Relaxed crystal structures

NaRuAlH6 (F-43m), relaxed in r2SCAN:
{"group": "F-43m", "cell": {"a": 6.876}, "sites": [["Na", "4c", 0.25, 0.25, 0.25], ["Al", "4b", 0.5, 0.5, 0.5], ["Ru", "4a", 0, 0, 0], ["H", "24f", 0.2491, 0, 0]]}

Na2NiH6 (Fm-3m), relaxed in r2SCAN:
{"group": "Fm-3m", "cell": {"a": 7.028}, "sites": [["Na", "8c", 0.25, 0.25, 0.25], ["Ni", "4a", 0, 0, 0], ["H", "24e", 0.212, 0, 0]]}

Na2NiH6 (Fm-3m), relaxed in r2SCANh:
{"group": "Fm-3m", "cell": {"a": 7.031}, "sites": [["Na", "8c", 0.25, 0.25, 0.25], ["Ni", "4a", 0, 0, 0], ["H", "24e", 0.2111, 0, 0]]}

CaPtH6 (R-3m), relaxed in r2SCAN:
{"group": "R-3m", "cell": {"a": 4.621, "c": 12.071}, "sites": [["Ca", "3a", 0, 0, 0], ["Pt", "3b", 0, 0, 0.5], ["H", "18h", 0.1681, 0.8319, 0.4243]]}

LiIrZnH6 (F-43m), relaxed in r2SCAN:
{"group": "F-43m", "cell": {"a": 6.497}, "sites": [["Li", "4c", 0.25, 0.25, 0.25], ["Zn", "4d", 0.75, 0.75, 0.75], ["Ir", "4a", 0, 0, 0], ["H", "24f", 0.2534, 0, 0]]}

LiMgRhH6 (F-43m), relaxed in r2SCAN:
{"group": "F-43m", "cell": {"a": 6.577}, "sites": [["Li", "4c", 0.25, 0.25, 0.25], ["Mg", "4d", 0.75, 0.75, 0.75], ["Rh", "4a", 0, 0, 0], ["H", "24f", 0.2483, 0, 0]]}

CaPtH6 (P63mc), relaxed in r2SCAN:
{"group": "P6_3mc", "cell": {"a": 5.009, "c": 8.291}, "sites": [["Ca", "2b", "1/3", "2/3", 0.375], ["Pt", "2b", "1/3", "2/3", 0.0016], ["H", "6c", 0.4868, 0.5132, 0.1151], ["H", "6c", 0.1783, 0.8217, 0.8888]]}
